Relaxed point defects in Pb5Zr4TiO15 (Cm)

Each is one defect in a periodic cell, named by the atoms that it adds and removes. Nearby atoms may have rearranged, and its site needn't be the most stable one. Unless it was free, the lattice is the bulk crystal's, which may come from another functional.

Y in place of one Zr atom (O75Pb25Ti5YZr19, charge +3), loosely relaxed in r2SCAN:
125
Lattice="-2.9797 -8.7986 -0.0044 -8.939 2.9329 -0.0131 -2.6842 -2.9329 -20.5685" pbc="T T T"
Pb -5.675 -11.484 -20.454
Pb -8.59 -8.921 -20.451
Pb -8.641 -3.095 -20.475
O -12.092 -8.936 -20.385
O -12.119 -3.108 -20.354
O -6.302 -2.738 -20.361
O -6.215 -8.919 -20.316
O -9.277 -5.802 -20.349
Zr -11.966 -8.826 -18.332
O -13.641 -7.474 -18.338
Zr -8.992 -5.869 -18.313
O -4.687 -4.502 -18.273
O -7.751 -4.234 -18.343
Zr -11.953 -2.97 -18.318
Zr -5.994 -2.969 -18.31
O -7.729 -10.159 -18.225
Zr -5.978 -8.816 -18.246
O -7.671 -7.414 -18.209
O -10.603 -7.314 -18.057
O -4.667 -7.29 -18.083
O -10.666 -4.519 -18.092
O -10.556 -1.494 -18.074
O -7.599 -1.48 -17.981
Pb -8.837 -8.794 -16.554
Pb -11.65 -5.954 -16.372
Pb -5.699 -5.878 -16.385
Pb -8.773 -2.894 -16.437
Pb -2.723 -3.092 -16.294
O -6.281 -8.829 -16.153
O -12.288 -8.717 -16.166
O -6.239 -3.095 -16.161
O -9.15 -5.836 -16.148
O -3.34 -5.749 -16.138
Zr -6.076 -8.796 -14.15
O -10.674 -7.265 -14.119
Zr -9.088 -5.902 -14.124
Zr -12.018 -2.944 -14.116
Zr -6.118 -2.921 -14.15
O -7.824 -1.636 -14.082
O -10.792 -1.306 -14.082
Zr -9.048 0.038 -14.127
O -4.788 -7.2 -14.029
O -10.562 -4.346 -13.964
O -4.752 -10.317 -13.916
O -4.72 -1.448 -13.881
O -7.671 -7.365 -13.812
O -7.618 -4.45 -13.755
O -4.727 -4.412 -13.826
Pb -6.004 -5.875 -12.385
Pb -3.104 -2.87 -12.416
Pb -8.816 -2.978 -12.272
Pb -8.736 -8.778 -12.114
Pb -11.772 -5.684 -11.961
O -9.144 -0.068 -11.967
O -6.353 -8.833 -11.897
O -9.404 -5.936 -11.884
O -3.218 -5.9 -11.93
O -6.401 -2.84 -11.882
Ti -9.351 0.145 -10.21
Ti -6.025 -8.899 -10.058
Ti -8.884 -5.842 -10.085
Ti -2.979 -5.653 -10.127
O -7.712 -4.441 -10.075
Ti -5.967 -3.173 -10.111
O -7.889 -7.395 -10.031
O -4.677 -4.474 -10.007
O -10.756 -4.333 -10.02
O -2.101 -1.701 -10.031
O -11.338 -7.062 -9.868
O -4.957 -1.585 -9.909
O -10.763 -1.374 -9.898
O -4.621 -7.751 -9.837
O -8.18 -0.973 -9.326
Pb -11.742 -5.42 -8.421
Pb -6.039 -0.101 -8.39
Pb -3.336 -2.744 -8.279
O -3.434 -6.079 -8.196
O -9.452 -5.957 -8.172
Pb -5.823 -5.976 -8.154
O -6.423 -3.057 -8.203
Pb -8.802 -2.895 -8.238
O -6.494 -8.92 -8.13
O -9.871 1.606 -7.506
O -11.07 -4.716 -6.356
O -4.915 -4.578 -6.178
O -7.859 -1.774 -6.206
O -1.562 -1.185 -6.175
Zr -6.335 -8.764 -6.059
O -5.034 -7.182 -6.098
Zr -9.254 -5.92 -6.07
Zr -3.242 -5.861 -6.058
O -2.034 -4.272 -6.092
Zr -6.203 -2.958 -6.084
O -4.827 -1.489 -6.081
Y -9.131 -0.078 -6.045
O -7.774 -4.525 -5.864
O -7.818 -7.374 -5.703
O -7.583 1.38 -5.484
Pb -6.15 -5.847 -4.354
Pb -11.905 -6.066 -4.057
O -3.387 -5.866 -4.002
O -9.53 -5.472 -3.966
Pb -8.84 -3.135 -3.972
O -6.387 -3.01 -3.963
O -3.269 -0.303 -3.998
Pb -6.009 0.013 -4.013
Pb -2.971 -3.103 -3.941
O -9.638 0.105 -3.911
O -7.913 -7.432 -2.211
O -7.896 1.554 -2.08
Zr -9.215 -5.899 -1.915
Zr -3.308 -5.919 -1.948
O -7.936 -4.287 -1.879
Zr -6.205 -2.992 -1.89
O -7.918 -1.547 -1.872
Zr -9.211 0.018 -1.888
Zr -3.256 -0.023 -1.946
O -4.914 -7.296 -1.759
O -2.003 -4.318 -1.838
O -4.849 -4.449 -1.689
O -4.913 -1.419 -1.683
O -10.857 -4.444 -1.648
O -1.967 -1.564 -1.625
Pb -8.989 -2.852 -0.082
Pb -3.001 -2.993 -0.031

Y in place of one Zr atom (O75Pb25Ti5YZr19, charge +2, atomic moments summing to 0.9 μB), loosely relaxed in r2SCAN:
125
Lattice="-2.9797 -8.7986 -0.0044 -8.939 2.9329 -0.0131 -2.6842 -2.9329 -20.5685" pbc="T T T"
O -12.303 -9.073 -20.476
Pb -5.688 -6.013 -20.542
Pb -11.596 -5.728 -20.535
O -6.299 -8.815 -20.337
O -9.215 -5.743 -20.297
O -12.119 -3.058 -20.34
O -6.315 -2.651 -20.248
O -9.988 -8.585 -18.409
Y -12.277 -8.832 -18.332
Zr -6.124 -8.81 -18.3
O -10.55 -7.29 -18.343
Zr -12.025 -3.037 -18.284
O -4.811 -7.257 -18.214
Zr -8.902 -5.661 -18.248
O -10.821 -4.7 -18.178
O -4.689 -4.494 -18.175
O -7.816 -3.956 -18.214
Zr -5.934 -3.021 -18.229
O -7.828 -10.088 -18.099
O -7.597 -7.172 -18.063
O -13.781 -7.376 -17.989
O -10.704 -1.604 -17.906
Pb -5.845 -6.156 -16.319
Pb -8.694 -8.822 -16.207
O -6.429 -2.657 -16.186
O -6.308 -8.619 -16.089
O -9.315 -5.845 -16.142
Pb -11.733 -5.691 -16.147
O -12.335 -3.236 -16.125
Pb -2.698 -2.993 -16.139
O -9.174 -0.165 -16.074
Pb -8.842 -2.84 -15.898
O -4.782 -10.392 -14.068
Zr -9.041 -5.878 -14.08
Zr -3.151 -5.878 -14.073
O -7.782 -4.272 -14.091
Zr -6.073 -2.944 -14.109
O -10.743 -1.434 -14.065
Zr -9.025 0.036 -14.055
Zr -6.076 -8.836 -14.038
O -10.772 -4.512 -14.05
O -4.757 -4.451 -14.035
O -4.815 -1.346 -14.047
O -7.695 -7.354 -13.863
O -10.678 -7.271 -13.904
O -4.795 -7.279 -13.863
O -7.793 -1.577 -13.922
Pb -8.768 -8.8 -12.094
Pb -5.814 -5.924 -12.098
Pb -11.72 -5.815 -12.093
Pb -2.819 -3.021 -12.088
Pb -8.744 -2.893 -12.06
O -6.351 -2.947 -11.963
O -6.378 -8.911 -11.929
O -9.354 -5.761 -11.95
O -3.387 -5.847 -11.936
O -9.423 -0.046 -11.939
Ti -5.989 -8.876 -10.077
O -4.908 -7.364 -10.058
O -10.85 -7.335 -10.071
O -7.879 -7.323 -10.079
Ti -3.031 -5.875 -10.067
Ti -8.965 -5.839 -10.094
Ti -5.976 -2.966 -10.087
O -7.868 -1.46 -10.052
Ti -8.994 0.015 -10.087
O -10.848 -4.415 -10.013
O -7.825 -4.396 -10.006
O -4.855 -4.406 -10.009
O -10.847 -1.496 -10.003
O -4.865 -1.481 -10.01
O -1.861 -1.494 -9.975
Pb -5.858 -0.016 -8.355
Pb -5.878 -5.952 -8.335
Pb -11.804 -5.872 -8.34
Pb -8.825 -2.88 -8.32
O -6.457 -8.763 -8.157
O -9.415 -5.915 -8.166
O -3.497 -5.918 -8.157
Pb -2.868 -2.995 -8.242
O -6.44 -2.901 -8.159
O -9.389 -0.041 -8.154
Zr -6.196 -8.822 -6.09
Zr -9.176 -5.88 -6.109
Zr -3.218 -5.932 -6.1
Zr -6.198 -2.928 -6.109
Zr -9.175 -0.013 -6.09
O -4.942 -7.225 -6.001
O -10.824 -4.494 -6.014
O -7.834 -4.366 -5.956
O -1.969 -4.325 -6.048
O -7.912 -1.602 -5.961
O -1.934 -1.586 -6.027
O -4.901 -1.385 -5.984
O -7.852 -7.414 -5.887
O -10.822 -7.31 -5.915
O -4.866 -4.447 -5.936
Pb -5.959 -5.823 -4.264
Pb -3.026 -3.01 -4.312
Pb -8.869 -2.979 -4.2
Pb -5.918 0.063 -4.177
Pb -11.815 -5.911 -4.086
O -3.487 -5.867 -3.979
O -9.461 -5.842 -3.981
O -9.551 -0.092 -3.994
O -3.457 -0.103 -3.95
O -6.477 -2.972 -3.943
Zr -9.28 -0.06 -1.973
O -8.029 1.538 -1.996
O -7.96 -7.482 -1.935
Zr -9.21 -5.873 -1.907
Zr -3.297 -5.895 -1.949
Zr -6.249 -2.99 -1.897
Zr -3.308 -0.066 -1.934
O -4.935 -7.327 -1.751
O -10.954 -4.537 -1.844
O -4.943 -4.515 -1.799
O -7.928 -1.564 -1.804
O -7.895 -4.363 -1.702
O -2.006 -4.346 -1.718
O -4.904 -1.451 -1.676
O -1.927 -1.524 -1.613
Pb -0.14 -0.102 -0.232
Pb -5.992 -6.039 -0.052
Pb -6.022 -0.051 -0.075

Y in place of one Zr atom (O75Pb25Ti5YZr19, atomic moments summing to 0.8 μB), loosely relaxed in r2SCAN:
125
Lattice="-2.9797 -8.7986 -0.0044 -8.939 2.9329 -0.0131 -2.6842 -2.9329 -20.5685" pbc="T T T"
Pb -5.649 -5.938 -20.494
Pb -11.603 -5.846 -20.502
O -6.234 -2.944 -20.359
Pb -11.559 -0.023 -20.408
O -12.115 -8.834 -20.327
O -6.334 -8.643 -20.34
O -9.141 -6.059 -20.331
O -12.273 -2.893 -20.336
O -13.719 -7.423 -18.393
O -10.643 -4.497 -18.403
Zr -11.95 -8.844 -18.277
Zr -6.025 -8.755 -18.302
Zr -8.999 -5.854 -18.281
Zr -11.942 -2.974 -18.282
Zr -6.052 -2.937 -18.349
O -10.684 -1.372 -18.266
O -4.749 -7.195 -18.232
O -7.687 -10.204 -18.135
O -10.63 -7.291 -18.052
O -7.615 -4.384 -18.096
O -4.674 -4.434 -18.131
O -7.704 -7.431 -18
O -7.612 -1.51 -18.001
Pb -2.877 -2.839 -16.55
Pb -8.749 -8.857 -16.464
Pb -5.757 -5.681 -16.411
O -12.44 -8.564 -16.256
Pb -11.715 -6.043 -16.28
O -9.308 -5.691 -16.151
Pb -8.609 -3.081 -16.189
O -12.182 -2.92 -16.161
O -6.18 -8.993 -16.142
O -6.207 -3.079 -16.121
O -10.844 -7 -14.162
Zr -6.116 -8.784 -14.117
O -7.771 -7.46 -14.094
Zr -9.056 -5.904 -14.107
Zr -12.086 -2.948 -14.124
Zr -6.035 -2.946 -14.068
O -7.735 -1.704 -14.084
Y -9.063 -0.015 -14.123
O -4.823 -4.591 -13.952
O -7.742 -4.366 -14.003
O -4.633 -7.412 -13.939
O -10.597 -4.315 -13.793
O -4.717 -1.445 -13.835
O -10.821 -1.402 -13.687
O -4.828 -10.29 -13.594
Pb -11.861 -5.795 -12.282
Pb -8.893 -2.982 -12.304
Pb -8.747 -8.848 -12.112
Pb -5.825 -5.815 -12.1
Pb -2.592 -2.91 -12.003
O -6.458 -8.605 -11.91
O -9.285 -6.014 -11.938
O -3.48 -5.964 -11.908
O -6.401 -2.973 -11.947
O -9.228 -0.012 -11.814
Ti -6.052 -8.685 -10.08
Ti -8.989 -5.939 -10.096
Ti -3.092 -5.933 -10.093
Ti -6.091 -2.928 -10.114
O -2.027 -1.459 -10.139
O -10.956 -1.426 -10.128
O -4.86 -7.314 -9.956
O -7.873 -4.465 -9.996
O -10.834 -4.373 -10
O -4.962 -4.418 -10.041
O -4.948 -1.483 -10.037
Ti -8.846 -0.045 -10.009
O -10.705 -7.39 -9.868
O -7.814 -7.363 -9.898
O -7.776 -1.515 -9.888
Pb -2.953 -2.899 -8.423
Pb -11.773 -5.874 -8.274
Pb -5.91 -5.722 -8.308
Pb -8.864 -3.108 -8.287
Pb -5.858 -0.047 -8.276
O -9.529 0.037 -8.167
O -6.415 -8.905 -8.132
O -9.414 -5.782 -8.116
O -3.482 -5.788 -8.135
O -6.425 -3.072 -8.106
Zr -6.207 -8.807 -6.085
O -10.904 -7.224 -6.053
Zr -9.176 -5.902 -6.055
Zr -3.243 -5.831 -6.094
Zr -6.208 -2.944 -6.059
Zr -9.202 -0.015 -6.116
O -7.852 -7.407 -5.991
O -10.891 -4.474 -6.002
O -7.889 -1.539 -6.03
O -4.848 -7.316 -5.881
O -4.929 -4.509 -5.884
O -7.936 -4.287 -5.946
O -10.847 -1.397 -5.914
O -4.9 -1.402 -5.932
O -1.888 -1.525 -5.82
Pb -11.983 -5.801 -4.321
Pb -8.954 -2.887 -4.245
Pb -5.869 -5.939 -4.069
Pb -2.884 -2.904 -4.082
Pb -5.889 -0.071 -4.088
O -9.521 -5.853 -3.968
O -6.554 -2.816 -3.951
O -3.461 -5.935 -3.931
O -9.385 -0.084 -3.945
O -3.532 0.016 -3.941
Zr -3.258 -5.889 -1.887
Zr -9.263 -5.83 -1.94
O -4.975 -4.485 -1.899
Zr -6.272 -2.937 -1.919
O -1.972 -1.563 -1.888
Zr -9.234 0.012 -1.897
Zr -3.262 -0.009 -1.881
O -7.932 -7.382 -1.802
O -4.981 -7.222 -1.816
O -7.938 -4.304 -1.816
O -1.964 -4.332 -1.755
O -5.015 -1.329 -1.849
O -10.909 -4.486 -1.675
O -7.842 1.462 -1.664
O -7.892 -1.508 -1.587
Pb -6.107 0.094 -0.161
Pb -6.03 -5.776 -0.075

Cr in place of one Zr atom (CrO75Pb25Ti5Zr19, charge +2), loosely relaxed in r2SCAN:
125
Lattice="-2.9797 -8.7986 -0.0044 -8.939 2.9329 -0.0131 -2.6842 -2.9329 -20.5685" pbc="T T T"
Pb -8.631 -8.815 -20.55
Pb -8.604 -2.987 -20.506
O -12.207 -8.776 -20.352
O -6.219 -8.853 -20.309
O -9.253 -5.866 -20.304
O -12.167 -2.93 -20.318
O -6.222 -2.917 -20.262
Zr -12.031 -8.774 -18.39
Zr -6.006 -8.801 -18.285
Zr -9.006 -5.923 -18.257
Zr -11.971 -2.931 -18.297
O -7.705 -7.466 -18.176
Zr -6.039 -2.942 -18.221
O -10.724 -7.246 -18.123
O -4.71 -7.233 -18.131
O -10.644 -4.454 -18.066
O -7.712 -4.327 -18.11
O -7.729 -1.518 -18.111
O -7.619 -10.253 -17.977
O -13.641 -7.425 -17.99
O -4.62 -4.394 -17.977
O -10.626 -1.404 -17.968
Pb -2.983 -2.951 -16.491
Pb -8.78 -2.918 -16.456
Pb -11.7 -5.792 -16.354
Pb -8.696 -8.82 -16.271
Pb -5.697 -6.006 -16.284
O -6.268 -8.668 -16.105
O -9.294 -5.942 -16.088
O -12.247 -3.055 -16.103
O -6.371 -2.821 -16.077
O -9.257 -0.02 -15.883
Cr -9.11 -0.025 -14.235
Zr -6.036 -8.861 -14.093
Zr -8.959 -5.741 -14.081
Zr -5.999 -2.994 -14.082
Zr -11.964 -2.934 -14.099
O -4.808 -1.334 -14.055
O -11.063 -7.519 -13.974
O -10.777 -4.598 -13.991
O -4.686 -4.446 -14.007
O -7.748 -4.215 -13.969
O -10.623 -1.356 -13.963
O -8.019 -1.28 -13.979
O -4.714 -10.443 -13.945
O -7.729 -7.364 -13.924
O -4.749 -7.27 -13.923
Pb -11.82 -5.904 -12.181
Pb -2.735 -2.976 -12.176
Pb -8.755 -8.711 -12.148
Pb -5.765 -6.002 -12.094
O -9.449 -5.99 -12.014
Pb -8.792 -2.705 -12.031
O -6.409 -2.745 -11.993
O -6.362 -8.823 -11.947
O -3.362 -5.885 -11.948
O -9.351 -0.065 -11.942
Ti -5.987 -8.874 -10.084
O -7.895 -7.282 -10.069
O -4.902 -7.341 -10.072
Ti -3.014 -5.931 -10.089
Ti -9.046 -5.831 -10.15
O -7.952 -4.362 -10.118
O -4.929 -4.36 -10.076
Ti -5.984 -2.864 -10.125
Ti -8.993 0.03 -10.106
O -10.842 -7.338 -10.011
O -10.856 -4.467 -10.048
O -10.811 -1.556 -10
O -7.865 -1.467 -10.02
O -1.846 -1.483 -10.004
O -4.834 -1.432 -10.01
Pb -5.882 -5.87 -8.401
Pb -8.841 -2.897 -8.366
Pb -5.848 0.085 -8.365
Pb -11.815 -5.916 -8.313
Pb -2.864 -3.04 -8.286
O -6.429 -8.74 -8.17
O -9.414 -5.878 -8.17
O -3.494 -5.872 -8.168
O -6.452 -2.938 -8.189
O -9.414 -0.026 -8.148
Zr -6.183 -8.794 -6.11
Zr -9.17 -5.855 -6.119
Zr -3.223 -5.901 -6.099
Zr -6.197 -2.914 -6.143
Zr -9.172 -0.014 -6.09
O -7.885 -7.424 -5.967
O -10.843 -7.267 -5.958
O -4.926 -7.211 -5.973
O -10.838 -4.481 -5.965
O -4.875 -4.444 -5.955
O -1.966 -4.294 -6.024
O -1.918 -1.548 -5.984
O -4.886 -1.381 -5.965
O -7.825 -4.352 -5.915
O -7.869 -1.56 -5.937
Pb -5.945 -5.79 -4.259
Pb -2.982 -2.955 -4.273
Pb -5.915 0.018 -4.248
Pb -11.831 -5.897 -4.146
Pb -8.84 -2.975 -4.149
O -9.439 -5.883 -3.965
O -3.508 -5.819 -3.964
O -9.5 -0.01 -3.967
O -3.498 -0.018 -3.953
O -6.441 -2.952 -3.946
Zr -9.226 -5.886 -1.911
Zr -3.279 -5.848 -1.932
Zr -6.243 -2.942 -1.898
Zr -9.235 -0.017 -1.931
Zr -3.297 0.002 -1.927
O -10.927 -4.483 -1.831
O -7.956 -4.301 -1.786
O -7.916 -1.545 -1.779
O -7.977 1.585 -1.847
O -7.921 -7.427 -1.731
O -4.893 -7.315 -1.69
O -4.974 -4.518 -1.716
O -1.997 -4.286 -1.729
O -1.917 -1.485 -1.66
O -4.894 -1.437 -1.665
Pb -0.201 0.021 -0.189
Pb -8.934 -2.924 -0.015
Pb -2.994 -2.916 -0.023

Cr in place of one Zr atom (CrO75Pb25Ti5Zr19, atomic moments summing to 1.8 μB), loosely relaxed in r2SCAN:
125
Lattice="-2.9797 -8.7986 -0.0044 -8.939 2.9329 -0.0131 -2.6842 -2.9329 -20.5685" pbc="T T T"
Pb -11.628 -6.118 -20.447
Pb -8.655 -2.647 -20.413
Pb -11.516 -0.053 -20.387
O -6.236 -8.759 -20.312
O -9.226 -6.002 -20.285
O -12.262 -2.925 -20.318
O -6.224 -2.868 -20.292
O -12.141 -8.838 -20.21
Cr -11.992 -8.823 -18.258
Zr -6.025 -8.829 -18.299
Zr -8.931 -5.79 -18.268
Zr -11.976 -2.984 -18.31
Zr -5.961 -2.98 -18.265
O -13.614 -7.477 -18.187
O -10.886 -7.406 -18.223
O -10.714 -4.582 -18.176
O -7.693 -4.259 -18.163
O -10.625 -1.374 -18.217
O -7.869 -1.419 -18.22
O -7.672 -10.196 -18.081
O -7.7 -7.411 -18.136
O -4.631 -4.427 -18.087
O -4.684 -7.294 -18.045
Pb -11.751 -6.005 -16.483
Pb -8.697 -8.775 -16.359
Pb -2.732 -3.013 -16.444
Pb -8.727 -2.682 -16.328
O -9.342 -5.996 -16.181
Pb -5.676 -6.02 -16.248
O -6.364 -2.784 -16.161
O -9.206 -0.071 -16.209
O -6.291 -8.75 -16.133
O -12.195 -2.899 -16.15
Zr -9.068 -5.861 -14.153
Zr -6.072 -8.82 -14.097
O -4.805 -7.204 -14.069
Zr -12.004 -2.944 -14.111
Zr -6.072 -2.92 -14.127
Zr -9.058 0.02 -14.127
O -4.74 -10.332 -13.97
O -7.741 -7.392 -13.972
O -4.76 -4.452 -13.987
O -7.724 -4.349 -13.962
O -7.796 -1.574 -13.999
O -10.719 -1.381 -13.967
O -4.779 -1.364 -13.971
O -10.719 -7.267 -13.944
O -10.681 -4.451 -13.899
Pb -8.755 -8.745 -12.169
Pb -5.817 -5.819 -12.222
Pb -8.779 -2.949 -12.204
Pb -11.706 -5.895 -12.133
Pb -2.792 -2.944 -12.146
O -6.377 -2.922 -11.959
O -6.356 -8.759 -11.945
O -9.326 -5.922 -11.937
O -3.425 -5.865 -11.95
O -9.334 -0.002 -11.949
Ti -5.985 -8.768 -10.088
Ti -8.958 -5.89 -10.085
Ti -3.042 -5.878 -10.101
Ti -6.023 -2.915 -10.103
O -10.871 -1.462 -10.05
Ti -8.97 -0.011 -10.094
O -10.832 -7.345 -10.015
O -7.826 -7.337 -9.983
O -4.854 -7.331 -9.986
O -10.844 -4.387 -10.038
O -7.852 -4.418 -10.011
O -4.892 -4.375 -10.006
O -7.849 -1.464 -10.002
O -4.882 -1.477 -10.005
O -1.909 -1.455 -10.027
Pb -2.905 -2.934 -8.399
Pb -11.808 -5.848 -8.331
Pb -5.856 -5.818 -8.339
Pb -8.83 -2.963 -8.331
Pb -5.84 -0.027 -8.306
O -9.425 -5.843 -8.151
O -9.448 -0.002 -8.155
O -6.423 -8.83 -8.133
O -3.462 -5.846 -8.14
O -6.449 -2.936 -8.134
Zr -6.206 -8.813 -6.076
Zr -9.177 -5.851 -6.085
Zr -3.225 -5.832 -6.079
Zr -6.195 -2.953 -6.068
Zr -9.196 -0.009 -6.109
O -7.876 -7.398 -5.969
O -10.875 -7.241 -5.983
O -10.901 -4.499 -5.986
O -4.927 -4.518 -5.974
O -7.919 -4.274 -5.975
O -4.912 -1.376 -5.953
O -4.87 -7.291 -5.875
O -7.862 -1.522 -5.933
O -10.845 -1.38 -5.926
O -1.849 -1.483 -5.83
Pb -11.979 -5.879 -4.325
Pb -8.876 -2.843 -4.151
Pb -5.911 0.001 -4.19
Pb -5.885 -5.925 -4.098
O -9.468 -5.89 -3.959
Pb -2.873 -2.945 -4.01
O -3.487 -5.859 -3.932
O -6.492 -2.915 -3.934
O -9.416 -0.042 -3.921
O -3.541 0.05 -3.928
Zr -9.266 -5.872 -1.954
Zr -3.271 -5.915 -1.878
Zr -6.264 -2.878 -1.874
Zr -3.29 0.013 -1.866
O -4.996 -7.186 -1.84
O -2.035 -4.276 -1.818
O -7.972 -1.613 -1.772
O -1.995 -1.562 -1.825
Zr -9.196 -0.024 -1.849
O -7.946 -7.406 -1.728
O -7.882 -4.407 -1.703
O -4.92 -4.429 -1.718
O -4.91 -1.41 -1.735
O -10.847 -4.455 -1.65
O -7.887 1.507 -1.631
Pb -3.075 -2.962 -0.119
Pb -6.039 -5.75 -0.025

Cr in place of one Zr atom (CrO75Pb25Ti5Zr19, charge -2, atomic moments summing to 1.8 μB), loosely relaxed in r2SCAN:
125
Lattice="-2.9797 -8.7986 -0.0044 -8.939 2.9329 -0.0131 -2.6842 -2.9329 -20.5685" pbc="T T T"
Pb -8.591 -2.913 -20.502
Pb -11.602 -0.003 -20.533
O -12.218 -2.929 -20.351
O -12.222 -8.822 -20.321
O -6.268 -8.829 -20.331
O -9.249 -5.859 -20.324
O -6.205 -2.946 -20.309
Zr -11.98 -8.813 -18.279
Zr -6.039 -8.81 -18.301
Zr -9.006 -5.882 -18.292
Zr -11.997 -2.958 -18.311
Zr -6.007 -2.939 -18.27
O -13.675 -7.422 -18.173
O -7.71 -1.566 -18.168
O -10.714 -1.379 -18.157
O -7.683 -10.198 -18.061
O -7.687 -7.401 -18.108
O -4.723 -7.263 -18.107
O -10.7 -7.244 -18.145
O -10.673 -4.469 -18.119
O -4.713 -4.481 -18.117
O -7.701 -4.326 -18.137
Pb -5.733 -5.931 -16.365
Pb -2.771 -2.987 -16.382
Pb -8.658 -8.812 -16.293
Pb -11.671 -5.875 -16.349
Pb -8.682 -2.989 -16.325
O -6.282 -8.75 -16.12
O -9.291 -5.851 -16.137
O -3.33 -5.838 -16.129
O -6.315 -2.922 -16.126
O -9.304 0.004 -16.148
Zr -6.067 -8.776 -14.072
Zr -9.044 -5.833 -14.09
Zr -12.04 -2.935 -14.105
Zr -6.071 -2.901 -14.079
Zr -9.053 0.006 -14.11
O -10.749 -7.237 -14.003
O -4.781 -7.21 -13.988
O -10.732 -4.467 -13.968
O -7.738 -4.31 -14.015
O -7.749 -1.53 -13.971
O -4.747 -1.375 -14.013
O -10.767 -1.349 -14.007
O -4.748 -10.308 -13.889
O -7.753 -7.396 -13.946
O -4.732 -4.419 -13.86
Pb -11.745 -5.873 -12.156
Pb -2.829 -2.932 -12.207
Pb -8.738 -8.654 -12.066
Pb -5.759 -5.756 -12.094
Pb -8.746 -2.815 -12.069
O -9.363 -5.909 -11.958
O -9.347 -0.094 -11.959
O -6.348 -8.799 -11.926
O -3.356 -5.889 -11.919
O -6.38 -2.925 -11.942
Ti -5.973 -8.829 -10.064
Ti -3.021 -5.967 -10.061
Ti -9.055 -5.789 -10.079
Ti -6.016 -2.831 -10.071
Ti -9.1 -0.016 -10.077
O -10.801 -7.392 -9.993
O -7.864 -7.297 -10.029
O -4.793 -7.346 -9.98
O -10.795 -4.502 -10.004
O -7.89 -4.408 -10.005
O -4.929 -4.376 -10.035
O -7.797 -1.53 -10.014
O -4.817 -1.46 -10.023
O -1.786 -1.479 -9.978
O -10.74 -1.585 -9.948
Pb -5.881 -5.85 -8.428
Pb -5.916 0.141 -8.389
Pb -11.847 -6.09 -8.343
Pb -2.79 -3.036 -8.295
Pb -8.854 -2.733 -8.318
O -6.409 -8.779 -8.146
O -9.414 -5.968 -8.122
O -3.46 -5.819 -8.122
O -6.417 -2.931 -8.13
O -9.371 -0.06 -8.049
Zr -6.213 -8.843 -6.097
Zr -3.212 -5.903 -6.095
Zr -9.173 -5.837 -6.098
Zr -6.187 -2.956 -6.105
Cr -9.277 -0.027 -6.059
O -7.892 -7.434 -5.994
O -10.884 -4.547 -5.962
O -7.882 -4.31 -5.954
O -1.828 -1.556 -5.96
O -10.778 -1.425 -5.97
O -4.887 -7.266 -5.923
O -4.861 -4.461 -5.937
O -7.864 -1.443 -5.906
O -4.873 -1.414 -5.936
O -7.879 1.394 -5.909
Pb -6.285 0.017 -4.489
Pb -11.965 -6.074 -4.346
Pb -8.914 -2.755 -4.272
Pb -5.888 -5.944 -4.189
Pb -2.888 -2.992 -4.234
O -9.461 -5.959 -3.97
O -6.502 -2.916 -3.955
O -9.408 -0.03 -3.996
O -3.404 0.033 -3.975
O -3.495 -5.823 -3.949
Zr -9.261 -5.89 -1.957
Zr -3.325 -0.006 -1.984
Zr -3.277 -5.889 -1.907
Zr -6.272 -2.924 -1.933
Zr -9.252 -0.008 -1.914
O -4.995 -7.223 -1.808
O -2.015 -4.297 -1.79
O -7.98 -1.586 -1.792
O -1.991 -1.548 -1.783
O -7.948 1.537 -1.758
O -7.909 -7.389 -1.676
O -4.958 -4.464 -1.744
O -10.869 -4.449 -1.713
O -7.906 -4.379 -1.706
O -4.928 -1.421 -1.685
Pb -6.031 -5.879 -0.098
Pb -3.041 -2.869 -0.075
Pb -8.949 -3.012 -0.023
